Relaxed structures from a DFT study of N on O's site in amorphous InGaZnO4 of low density (4.75 g/cm³)

They can include metastable forms and reference structures, such as a clean host or a free molecule. Learned potentials proposed many of the starting structures, and made any amorphous part.

A periodic cell (Ga24In24NO95Zn24, charge +1), relaxed in r2SCAN:
168
Lattice="13.8357 0 0 0 13.8357 0 0 0 13.8357" pbc="T T T"
O 7.114 5.473 0.132
O 8.637 8.613 0.113
O 5.289 11.397 0.229
O 13.308 10.258 0.273
In 2.856 7.286 0.368
O 11.776 7.931 0.597
Zn 1.418 10.49 0.575
O 10.231 11.32 0.616
O 3.087 9.439 0.727
Zn 8.736 4.638 0.847
O 0.853 7.505 0.751
Ga 8.669 10.324 0.929
Zn 5.968 6.363 1.233
O 9.824 6.134 1.272
In 11.536 9.877 1.321
O 8.704 2.851 1.508
Zn 8.03 13.38 1.579
O 13.32 5.407 1.788
O 4.155 6.393 1.782
O 7.605 11.418 1.94
Zn 11.625 6.281 1.965
Zn 8.76 7.63 1.968
Ga 5.777 11.748 1.952
O 6.058 13.57 2.112
O 9.651 9.338 2.444
O 1.28 10.86 2.547
Zn 0.638 6.758 2.578
O 7.065 7.112 2.594
O 8.733 0.415 3.182
Ga 8.451 2.271 3.17
O 12.094 10.519 3.236
O 4.632 11.261 3.258
O 6.607 2.287 3.462
Ga 3.793 5.863 3.502
Ga 13.809 10.037 3.54
Ga 2.839 10.99 3.505
Ga 5.998 0.514 3.721
O 11.232 6.78 3.815
O 0.136 8.217 3.763
O 3.786 3.947 3.96
O 2.117 6.395 4.008
In 10.341 10.089 4.308
Ga 6.667 7.074 4.364
O 3.128 9.387 4.385
O 4.501 1.233 4.515
Ga 5.255 2.934 4.564
O 9.171 3.065 4.713
O 5.076 6.248 4.75
O 2.393 12.279 4.806
Ga 8.657 13.304 4.76
Zn 9.738 6.944 4.885
Zn 12.678 7.161 4.909
O 6.411 8.777 4.889
Zn 4.875 9.921 4.913
O 8.876 11.498 4.894
O 8.088 6.026 5.063
O 6.879 13.617 5.229
Zn 3.283 0.044 5.395
In 1.728 8.263 5.371
O 0.356 10.208 5.401
O 1.699 1.257 5.522
N 3.41 4.038 5.452
O 9.28 8.746 5.542
O 12.497 2.218 5.622
Ga 8.109 4.277 5.637
O 13.356 13.09 5.645
O 10.038 0.199 5.732
Zn 10.505 2.102 5.79
O 6.33 3.796 5.804
Zn 1.83 5.381 5.759
In 7.624 10.083 5.883
Ga 0.97 11.9 5.869
Ga 13.811 1.014 6.022
O 0.344 6.731 6.13
O 11.251 10.703 6.187
O 5.824 11.047 6.212
Ga 2.403 2.687 6.41
In 11.408 12.687 6.363
Zn 13 3.834 6.527
O 11.705 8.024 6.502
In 4.947 5.189 6.701
Zn 12.788 9.698 6.74
Ga 6.007 12.785 6.71
O 11.683 5.107 6.949
O 1.027 3.899 6.96
O 4.394 13.556 6.994
O 2.539 8.822 7.238
O 8.683 4.264 7.404
O 3.003 5.819 7.393
In 10.019 8.775 7.624
O 5.598 6.959 7.696
O 1.165 11.749 7.662
O 10.595 2.474 7.771
In 12.797 6.807 7.82
O 13.821 1.114 7.93
O 8.006 9.677 7.947
O 3.065 1.993 7.971
Ga 10.471 4.29 8.092
O 7.196 12.8 8.143
Zn 11.981 1.414 8.231
O 8.956 7.109 8.295
O 11.723 13.3 8.339
In 3.686 7.577 8.385
O 13.504 9.024 8.41
Zn 1.45 9.932 8.405
O 5.34 3.921 8.464
In 7.343 3.606 8.822
In 1.704 4.99 8.847
In 7.055 7.884 8.827
In 0.235 13.131 8.917
In 3.605 13.757 8.87
O 10.824 10.126 9.09
Ga 4.005 2.924 9.24
O 13.626 5.488 9.191
Zn 7.941 11.148 9.154
O 3.842 11.626 9.294
O 11.597 7.466 9.521
Ga 7.727 13.739 9.623
O 7.465 1.724 9.716
O 10.709 4.79 9.818
Ga 12.283 9.189 9.847
O 4.978 8.532 9.877
In 11.103 12.049 9.883
O 2.515 6.706 9.951
O 4.586 1.42 10.143
Ga 4.913 10.405 10.073
O 13.24 11.706 10.137
O 1.944 13.436 10.068
O 2.816 3.91 10.209
In 9.345 6.41 10.234
O 9.055 12.549 10.154
O 7.722 4.986 10.267
O 1.847 9.617 10.29
O 6.651 10.711 10.505
In 12.42 5.989 10.833
O 7.764 7.811 10.804
In 2.355 11.57 10.987
Ga 6.124 1.511 11.133
Ga 1.747 7.952 11.078
O 6.59 13.568 11.166
Zn 3.225 5.165 11.619
Ga 4.973 7.6 11.583
O 12.416 9.482 11.622
O 5.089 5.79 11.666
O 0.212 7.183 11.833
O 4.249 10.894 11.8
O 11.395 12.547 11.906
O 10.501 6.4 11.966
In 6.922 4.67 12.129
O 3.237 8.016 12.239
Zn 7.637 9.018 12.282
In 13.127 11.362 12.263
In 6.295 11.88 12.283
O 6.531 2.613 12.471
Zn 10.727 4.423 12.492
O 12.615 4.666 12.457
O 9.051 3.762 12.815
O 1.315 11.595 12.751
In 9.591 12.472 12.802
O 5.731 8.674 12.893
O 8.071 10.982 12.888
O 2.278 5.411 13.246
Zn 13.233 8.417 13.19
Ga 4.377 9.893 13.391
Zn 8.3 2.084 13.528
Zn 10.135 7.395 13.511
O 8.497 0.157 13.659
In 0.245 5.557 13.662

A periodic cell (Ga24In24NO95Zn24, charge +1), relaxed in HSE06:
168
Lattice="13.8357 0 0 0 13.8357 0 0 0 13.8357" pbc="T T T"
O 7.089 5.424 0.147
O 8.641 8.62 0.103
O 5.303 11.4 0.206
O 13.302 10.27 0.251
In 2.844 7.279 0.362
O 11.778 7.944 0.599
Zn 1.412 10.533 0.568
O 10.234 11.315 0.64
O 3.068 9.437 0.682
Zn 8.745 4.633 0.839
O 0.857 7.469 0.756
Ga 8.673 10.32 0.931
O 9.822 6.138 1.266
Zn 5.96 6.324 1.26
In 11.543 9.877 1.315
O 8.727 2.852 1.525
Zn 8.03 13.375 1.595
O 13.314 5.396 1.79
O 4.135 6.385 1.785
O 7.593 11.412 1.92
Ga 5.77 11.752 1.933
Zn 11.612 6.259 1.991
Zn 8.747 7.633 1.95
O 6.054 13.565 2.121
O 9.646 9.34 2.444
O 1.274 10.86 2.549
Zn 0.639 6.748 2.586
O 7.065 7.091 2.602
O 8.721 0.419 3.199
Ga 8.456 2.276 3.18
O 12.09 10.492 3.226
O 4.615 11.232 3.215
O 6.61 2.295 3.456
Ga 3.787 5.864 3.511
Ga 13.806 10.033 3.542
Ga 2.827 11 3.512
Ga 6.008 0.524 3.719
O 11.233 6.733 3.847
O 0.137 8.216 3.77
O 3.783 3.953 3.998
O 2.121 6.401 4.027
In 10.326 10.111 4.295
Ga 6.674 7.059 4.369
O 3.113 9.407 4.402
O 4.514 1.238 4.512
Ga 5.262 2.937 4.56
O 9.164 3.067 4.724
O 5.081 6.239 4.748
O 2.379 12.296 4.796
Ga 8.653 13.305 4.773
Zn 9.748 6.949 4.924
Zn 12.676 7.176 4.921
O 6.423 8.763 4.888
Zn 4.892 9.915 4.868
O 8.857 11.497 4.884
O 8.095 6.022 5.078
O 6.877 13.628 5.231
Zn 3.27 0.067 5.388
In 1.722 8.275 5.377
O 0.351 10.216 5.395
O 1.696 1.283 5.534
N 3.414 4.042 5.455
O 9.294 8.766 5.547
O 12.51 2.231 5.602
O 13.36 13.105 5.641
O 10.046 0.191 5.726
Ga 8.108 4.275 5.656
Zn 10.521 2.099 5.781
O 6.328 3.802 5.798
Zn 1.834 5.393 5.781
In 7.622 10.076 5.876
Ga 0.964 11.906 5.862
Ga 13.809 1.026 6.023
O 0.349 6.754 6.145
O 11.264 10.73 6.144
O 5.837 11.056 6.17
Ga 2.401 2.707 6.424
In 11.424 12.698 6.355
Zn 12.999 3.836 6.527
O 11.697 8.027 6.523
In 4.945 5.178 6.704
Zn 12.774 9.708 6.739
Ga 5.99 12.785 6.695
O 1.029 3.912 6.976
O 11.693 5.115 6.978
O 4.373 13.539 6.991
O 2.542 8.809 7.24
O 8.681 4.252 7.423
O 3.017 5.807 7.409
In 10.01 8.772 7.629
O 5.603 6.945 7.711
O 1.144 11.747 7.654
O 10.628 2.489 7.759
In 12.804 6.814 7.827
O 13.798 1.098 7.929
O 7.992 9.666 7.935
O 3.078 1.998 7.97
Ga 10.477 4.291 8.105
O 7.152 12.809 8.141
Zn 11.956 1.38 8.273
O 8.963 7.115 8.312
O 11.697 13.284 8.329
In 3.693 7.572 8.373
O 13.502 9.036 8.405
Zn 1.456 9.928 8.408
O 5.354 3.908 8.463
In 7.345 3.61 8.843
In 7.06 7.877 8.822
In 1.712 5.008 8.864
In 0.251 13.134 8.914
In 3.619 13.756 8.872
O 10.834 10.124 9.066
Zn 7.91 11.155 9.129
Ga 4.011 2.922 9.239
O 13.64 5.508 9.198
O 3.85 11.634 9.31
O 11.618 7.462 9.526
Ga 7.727 13.742 9.605
O 7.461 1.722 9.71
O 10.705 4.787 9.833
Ga 12.282 9.187 9.835
O 2.504 6.738 9.921
O 4.967 8.528 9.876
In 11.091 12.043 9.875
O 4.592 1.416 10.139
Ga 4.901 10.397 10.083
O 13.22 11.758 10.138
O 9.055 12.548 10.08
O 1.957 13.432 10.053
O 2.83 3.921 10.204
In 9.339 6.401 10.243
O 7.729 4.968 10.297
O 1.837 9.641 10.308
O 6.638 10.711 10.501
In 12.44 6.004 10.835
O 7.772 7.812 10.785
In 2.362 11.587 10.996
Ga 6.128 1.497 11.131
Ga 1.746 7.961 11.067
O 6.613 13.564 11.17
Ga 4.955 7.588 11.574
O 12.424 9.506 11.6
Zn 3.239 5.119 11.664
O 5.091 5.781 11.678
O 0.216 7.201 11.832
O 4.24 10.895 11.8
O 11.372 12.529 11.899
O 10.507 6.401 11.955
In 6.912 4.647 12.143
O 3.227 7.974 12.235
In 13.126 11.375 12.245
Zn 7.632 9.01 12.277
In 6.312 11.872 12.267
Zn 10.735 4.409 12.428
O 12.634 4.675 12.441
O 6.531 2.601 12.464
O 1.3 11.639 12.739
O 9.067 3.752 12.819
In 9.613 12.474 12.849
O 5.719 8.677 12.866
O 8.089 10.999 12.879
Zn 13.226 8.426 13.179
O 2.265 5.387 13.268
Ga 4.383 9.898 13.384
Zn 8.326 2.082 13.543
Zn 10.15 7.386 13.514
O 8.533 0.157 13.684
In 0.242 5.535 13.679

A periodic cell (Ga24In24NO95Zn24, net moment 1 μB), relaxed in r2SCAN:
168
Lattice="13.8357 0 0 0 13.8357 0 0 0 13.8357" pbc="T T T"
O 7.118 5.56 0.08
O 8.635 8.633 0.132
O 5.342 11.445 0.193
O 13.289 10.246 0.26
In 2.858 7.366 0.369
Zn 1.39 10.535 0.55
O 11.782 7.905 0.596
O 3.069 9.529 0.662
O 10.259 11.331 0.697
O 0.853 7.494 0.794
Zn 8.668 4.679 0.907
Ga 8.674 10.341 0.95
Zn 5.942 6.391 1.199
O 9.818 6.144 1.302
In 11.539 9.835 1.334
O 8.445 2.927 1.638
Zn 8.058 13.445 1.666
O 13.322 5.379 1.829
O 4.199 6.729 1.822
Ga 5.794 11.804 1.93
Zn 11.631 6.271 1.971
Zn 8.727 7.631 1.993
O 7.621 11.444 1.957
O 6.111 13.612 2.104
O 9.635 9.332 2.458
O 1.247 10.842 2.523
Zn 0.682 6.683 2.618
O 7.081 7.003 2.628
O 3.9 3.997 2.908
O 12.093 10.469 3.25
O 4.624 11.229 3.186
O 8.623 0.521 3.301
Ga 8.245 2.383 3.332
Ga 3.837 5.736 3.365
Ga 2.831 10.959 3.442
Ga 13.812 9.986 3.533
Ga 5.949 0.53 3.739
O 6.429 2.346 3.789
O 11.236 6.794 3.818
O 0.167 8.168 3.756
O 4.204 0.994 4.006
Ga 4.588 2.838 4.074
O 2.169 6.271 4.064
O 3.112 9.34 4.294
In 10.309 10.114 4.308
Ga 6.612 6.95 4.387
O 9.162 3.106 4.807
O 5.077 6.007 4.751
Zn 9.706 6.954 4.832
Zn 4.857 9.861 4.829
O 2.356 12.193 4.776
Ga 8.575 13.322 4.826
Zn 12.667 7.174 4.927
O 6.356 8.675 4.896
O 8.829 11.508 4.917
O 8.098 6.018 5.109
O 6.77 13.571 5.235
Zn 3.227 13.827 5.275
In 1.754 8.241 5.351
O 0.339 10.154 5.397
O 9.261 8.752 5.524
O 1.704 1.219 5.609
O 12.492 2.164 5.625
O 13.337 13.047 5.626
O 9.98 0.184 5.8
Zn 10.48 2.091 5.845
N 3.908 3.399 5.77
Zn 1.775 5.4 5.763
In 7.562 10.033 5.849
Ga 8.246 4.346 5.865
Ga 0.948 11.848 5.856
Ga 13.805 0.96 6.029
O 0.344 6.766 6.14
O 11.236 10.682 6.189
O 5.752 10.998 6.161
In 11.382 12.671 6.357
Zn 13.077 3.756 6.506
O 11.695 7.993 6.529
Ga 2.46 2.541 6.63
O 6.673 3.772 6.559
Zn 12.778 9.668 6.745
Ga 5.873 12.739 6.681
In 5.009 5.016 6.768
O 1.134 3.888 6.851
O 4.292 13.595 6.93
O 11.835 5.034 7.043
O 2.586 8.824 7.196
O 3.03 5.786 7.276
O 8.953 4.431 7.574
In 10.005 8.797 7.597
O 1.153 11.701 7.647
O 5.655 6.891 7.696
O 10.644 2.416 7.834
In 12.838 6.791 7.847
O 0.015 1.078 7.935
O 7.965 9.67 7.912
O 7.011 12.795 8.141
Ga 10.646 4.225 8.228
Zn 12.019 1.347 8.259
O 2.928 1.903 8.265
In 3.766 7.56 8.287
O 11.781 13.238 8.323
O 8.99 7.168 8.366
O 13.524 9.006 8.406
Zn 1.481 9.891 8.389
In 7.263 3.663 8.648
O 5.176 3.988 8.785
In 1.81 5.023 8.858
In 7.067 7.865 8.858
In 0.238 13.074 8.913
In 3.612 13.735 8.89
O 10.839 10.082 9.086
Zn 7.886 11.178 9.068
O 13.726 5.487 9.21
O 3.871 11.617 9.256
Ga 3.931 2.872 9.48
O 11.659 7.418 9.55
Ga 7.723 13.786 9.516
O 7.42 1.758 9.609
O 2.572 6.767 9.85
O 5.003 8.542 9.85
Ga 12.298 9.157 9.848
In 11.076 12.013 9.862
O 9.065 12.572 9.885
O 10.85 4.737 9.958
Ga 4.938 10.41 10.061
O 13.207 11.666 10.135
O 1.931 13.38 10.074
O 7.78 4.916 10.23
In 9.373 6.346 10.238
O 4.576 1.336 10.287
O 1.846 9.626 10.283
O 2.698 3.909 10.361
O 6.68 10.712 10.5
In 12.498 5.967 10.862
O 7.721 7.74 10.856
Ga 1.793 7.944 11.039
In 2.361 11.553 10.996
Ga 6.206 1.533 11.111
O 6.764 13.608 11.189
Ga 5.01 7.608 11.568
O 12.415 9.446 11.626
Zn 3.275 5.133 11.73
O 5.105 5.799 11.677
O 0.278 7.185 11.836
O 4.266 10.929 11.775
O 11.357 12.523 11.889
O 10.507 6.411 11.981
In 6.961 4.692 12.092
O 3.262 8.001 12.212
In 13.105 11.336 12.246
In 6.359 11.907 12.248
Zn 7.658 9.01 12.288
O 6.578 2.634 12.465
Zn 10.743 4.444 12.502
O 12.646 4.687 12.518
O 1.282 11.629 12.739
O 9.084 3.78 12.919
O 5.74 8.721 12.869
O 8.133 11.019 12.891
In 9.641 12.524 12.931
Zn 13.247 8.391 13.188
O 2.317 5.432 13.328
Ga 4.409 9.95 13.376
Zn 10.114 7.377 13.531
Zn 8.255 2.137 13.623
In 0.285 5.541 13.716
O 8.595 0.227 13.774

A periodic cell (Ga24In24NO95Zn24, net moment 1 μB), relaxed in HSE06:
168
Lattice="13.8357 0 0 0 13.8357 0 0 0 13.8357" pbc="T T T"
O 7.103 5.522 0.082
O 8.637 8.636 0.127
O 13.282 10.255 0.242
O 5.352 11.445 0.176
In 2.841 7.353 0.361
Zn 1.383 10.575 0.543
O 11.782 7.916 0.599
O 3.044 9.519 0.61
O 10.262 11.322 0.708
O 0.85 7.454 0.794
Zn 8.684 4.668 0.886
Ga 8.677 10.336 0.949
Zn 5.938 6.353 1.22
O 9.813 6.146 1.302
In 11.543 9.834 1.328
O 8.464 2.925 1.65
Zn 8.059 13.441 1.679
O 13.313 5.365 1.84
O 4.182 6.717 1.807
O 7.612 11.438 1.939
Ga 5.791 11.807 1.915
Zn 11.616 6.251 1.999
Zn 8.712 7.632 1.975
O 6.11 13.605 2.117
O 9.63 9.335 2.46
O 1.245 10.844 2.524
Zn 0.682 6.675 2.624
O 7.076 6.992 2.635
O 3.908 4.006 2.902
O 4.61 11.207 3.147
O 12.087 10.445 3.239
O 8.614 0.523 3.316
Ga 8.249 2.388 3.339
Ga 3.832 5.739 3.365
Ga 13.809 9.988 3.531
Ga 2.821 10.973 3.452
Ga 5.957 0.541 3.742
O 6.43 2.352 3.785
O 0.168 8.172 3.761
O 11.237 6.747 3.852
O 4.213 1.001 4.008
Ga 4.585 2.843 4.059
O 2.173 6.277 4.075
O 3.104 9.363 4.311
In 10.297 10.135 4.297
Ga 6.616 6.937 4.392
O 9.158 3.109 4.818
O 5.079 6.001 4.753
Zn 4.881 9.859 4.782
O 2.342 12.213 4.769
Ga 8.572 13.324 4.837
Zn 9.716 6.964 4.872
Zn 12.666 7.193 4.938
O 6.372 8.666 4.896
O 8.812 11.507 4.909
O 8.104 6.017 5.12
O 6.771 13.585 5.242
Zn 3.218 0.011 5.276
In 1.749 8.26 5.348
O 0.334 10.166 5.388
O 9.277 8.773 5.534
O 1.702 1.239 5.623
O 12.506 2.177 5.603
O 13.338 13.063 5.623
O 9.989 0.178 5.793
Zn 10.499 2.089 5.833
N 3.921 3.392 5.775
Zn 1.775 5.424 5.787
In 7.564 10.027 5.849
Ga 0.94 11.856 5.85
Ga 8.257 4.349 5.883
Ga 13.804 0.973 6.03
O 11.25 10.709 6.148
O 5.77 11.008 6.126
O 0.352 6.794 6.153
In 11.394 12.682 6.35
Zn 13.075 3.762 6.504
O 11.692 8.001 6.549
Ga 2.455 2.558 6.643
O 6.689 3.787 6.583
Zn 12.766 9.682 6.747
Ga 5.868 12.738 6.674
In 5.019 5.006 6.779
O 1.136 3.898 6.855
O 4.283 13.578 6.935
O 11.849 5.047 7.07
O 2.587 8.817 7.19
O 3.05 5.767 7.291
O 8.962 4.423 7.594
In 9.999 8.79 7.606
O 1.131 11.7 7.637
O 5.658 6.889 7.71
O 10.686 2.436 7.82
O 13.829 1.062 7.935
In 12.851 6.802 7.853
O 7.956 9.659 7.907
O 6.989 12.799 8.141
Ga 10.658 4.231 8.241
Zn 11.995 1.314 8.305
O 2.943 1.906 8.264
In 3.772 7.563 8.266
O 11.758 13.222 8.317
O 8.996 7.174 8.386
O 13.523 9.02 8.405
Zn 1.488 9.891 8.392
In 7.273 3.66 8.663
O 5.194 3.972 8.788
In 1.82 5.048 8.878
In 7.071 7.862 8.857
In 0.249 13.076 8.909
In 3.621 13.736 8.891
O 10.849 10.082 9.065
Zn 7.859 11.178 9.056
O 13.738 5.498 9.21
O 3.878 11.629 9.276
Ga 3.939 2.871 9.479
Ga 7.723 13.781 9.508
O 7.422 1.75 9.607
O 11.683 7.415 9.553
O 2.541 6.821 9.795
Ga 12.298 9.155 9.839
O 9.067 12.569 9.835
O 4.99 8.538 9.852
In 11.067 12.007 9.859
O 10.853 4.732 9.978
Ga 4.92 10.402 10.076
O 13.191 11.718 10.141
O 1.939 13.378 10.059
In 9.363 6.339 10.248
O 4.581 1.333 10.283
O 7.787 4.899 10.254
O 1.839 9.656 10.3
O 2.72 3.926 10.356
O 6.662 10.713 10.499
O 7.727 7.742 10.837
In 12.519 5.978 10.86
Ga 1.784 7.959 11.023
In 2.362 11.574 11.008
Ga 6.21 1.518 11.108
O 6.773 13.599 11.187
Ga 4.98 7.591 11.558
O 12.419 9.473 11.606
O 5.1 5.783 11.688
Zn 3.286 5.074 11.797
O 0.274 7.208 11.824
O 4.251 10.929 11.78
O 11.335 12.509 11.886
O 10.508 6.41 11.969
In 6.948 4.668 12.099
O 3.239 7.94 12.203
In 13.1 11.351 12.234
In 6.374 11.899 12.239
Zn 7.643 8.99 12.293
Zn 10.746 4.419 12.409
O 6.576 2.62 12.458
O 12.665 4.691 12.499
O 1.263 11.672 12.731
O 5.717 8.716 12.845
O 9.104 3.759 12.916
O 8.145 11.033 12.887
In 9.655 12.521 12.963
Zn 13.237 8.398 13.177
O 2.294 5.397 13.359
Ga 4.411 9.954 13.373
Zn 10.128 7.361 13.536
Zn 8.277 2.13 13.633
In 0.273 5.508 13.741
O 8.623 0.22 13.792

A periodic cell (Ga24In24NO95Zn24, charge -1), relaxed in r2SCAN:
168
Lattice="13.8357 0 0 0 13.8357 0 0 0 13.8357" pbc="T T T"
O 8.604 8.619 0.146
O 6.995 5.321 0.173
O 5.33 11.509 0.188
O 13.26 10.261 0.261
In 2.908 7.391 0.387
O 11.784 7.897 0.59
Zn 1.369 10.526 0.552
O 3.071 9.582 0.67
O 10.24 11.31 0.742
O 0.883 7.538 0.777
Zn 8.681 4.648 0.9
Ga 8.653 10.318 0.997
O 9.8 6.14 1.28
In 11.52 9.804 1.348
Zn 5.784 5.633 1.544
O 8.504 2.888 1.648
Zn 8.034 13.471 1.695
O 13.333 5.405 1.781
O 4.222 6.814 1.84
Zn 8.56 7.563 1.935
Ga 5.772 11.835 1.937
Zn 11.617 6.257 1.959
O 7.598 11.465 1.954
O 6.089 13.642 2.157
O 9.579 9.276 2.473
O 1.229 10.812 2.532
Zn 0.69 6.708 2.587
O 7.086 6.665 2.66
O 4.621 4.344 2.783
O 4.6 11.21 3.166
O 8.652 0.524 3.318
O 12.083 10.429 3.252
Ga 8.292 2.392 3.355
Ga 3.884 5.92 3.432
Ga 2.812 10.925 3.456
Ga 13.808 9.957 3.561
Ga 5.925 0.618 3.771
O 11.262 6.729 3.823
O 0.168 8.146 3.782
O 6.494 2.39 3.857
O 4.207 1.187 4.025
O 2.159 6.272 4.011
Ga 4.664 3.053 4.101
O 3.101 9.32 4.334
In 10.297 10.103 4.307
Ga 6.65 6.953 4.399
O 6.496 8.755 4.647
Zn 4.899 9.802 4.735
O 2.348 12.227 4.732
O 9.192 3.133 4.837
Zn 9.737 6.95 4.829
Ga 8.562 13.327 4.839
O 5.016 6.271 4.884
Zn 12.706 7.075 4.931
O 8.829 11.514 4.92
Zn 3.219 0.045 5.191
O 8.119 6.068 5.213
O 6.746 13.563 5.221
In 1.772 8.133 5.38
O 0.35 10.17 5.402
N 3.63 3.742 5.533
O 1.713 1.248 5.596
O 9.289 8.743 5.551
O 13.357 13.085 5.646
O 12.499 2.19 5.691
Zn 2.048 5.164 5.667
O 9.965 0.196 5.822
In 7.58 10.021 5.843
Ga 0.961 11.867 5.843
Zn 10.49 2.106 5.891
Ga 8.242 4.361 5.887
Ga -0.001 1 6.075
O 0.375 6.646 6.121
O 5.748 10.94 6.131
O 11.255 10.705 6.157
In 11.394 12.691 6.344
Ga 2.558 2.589 6.543
O 6.642 3.809 6.538
O 11.716 7.983 6.511
Zn 13.122 3.798 6.565
Ga 5.839 12.687 6.638
Zn 12.777 9.667 6.716
In 4.946 5.012 6.752
O 4.255 13.537 6.857
O 1.142 3.847 6.967
O 11.814 5.03 7.074
O 2.577 8.79 7.217
O 3.01 5.835 7.332
O 8.934 4.398 7.604
In 10.02 8.745 7.618
O 1.18 11.714 7.635
O 5.651 6.888 7.73
In 12.873 6.791 7.826
O 10.633 2.401 7.888
O 7.966 9.643 7.906
O 0.031 1.082 7.978
O 6.959 12.772 8.112
O 3.008 1.883 8.171
Zn 12.038 1.361 8.274
Ga 10.634 4.217 8.257
In 3.758 7.546 8.341
O 11.792 13.241 8.317
O 8.977 7.142 8.393
O 13.528 9.026 8.388
Zn 1.49 9.898 8.369
In 7.222 3.674 8.643
O 5.15 3.986 8.782
In 1.777 4.989 8.825
In 3.596 13.719 8.827
In 7.056 7.859 8.873
In 0.23 13.059 8.904
Zn 7.872 11.171 9.03
O 10.837 10.084 9.069
O 13.721 5.522 9.236
O 3.862 11.608 9.226
Ga 3.912 2.848 9.46
O 11.657 7.436 9.516
Ga 7.701 13.779 9.464
O 7.388 1.748 9.563
Ga 12.305 9.169 9.828
In 11.058 12.017 9.845
O 9.058 12.576 9.791
O 2.589 6.71 9.941
O 4.993 8.564 9.862
O 10.831 4.737 9.988
Ga 4.937 10.43 10.058
O 13.188 11.662 10.132
O 1.93 13.379 10.054
O 4.558 1.308 10.269
O 2.674 3.878 10.336
O 7.746 4.894 10.259
In 9.333 6.32 10.267
O 1.843 9.623 10.275
O 6.684 10.726 10.485
In 12.476 6.005 10.857
O 7.712 7.741 10.874
In 2.351 11.558 10.982
Ga 6.193 1.511 11.079
Ga 1.803 7.953 11.063
O 6.784 13.597 11.161
Zn 3.241 5.217 11.619
Ga 5.022 7.648 11.593
O 12.405 9.442 11.614
O 5.1 5.839 11.661
O 0.272 7.206 11.845
O 4.261 10.987 11.764
O 11.325 12.505 11.887
O 10.5 6.429 11.982
In 6.899 4.67 12.108
O 3.273 8.065 12.233
In 13.087 11.33 12.237
In 6.369 11.912 12.242
Zn 7.663 9.039 12.283
O 6.581 2.59 12.446
Zn 10.759 4.44 12.484
O 12.657 4.712 12.502
O 1.263 11.622 12.726
O 5.748 8.83 12.818
O 9.113 3.76 12.912
O 8.136 11.012 12.898
In 9.639 12.508 12.98
Zn 13.249 8.409 13.193
O 2.341 5.472 13.284
Ga 4.396 10.003 13.37
Zn 10.106 7.38 13.541
Zn 8.263 2.134 13.613
In 0.311 5.59 13.674
O 8.58 0.215 13.79
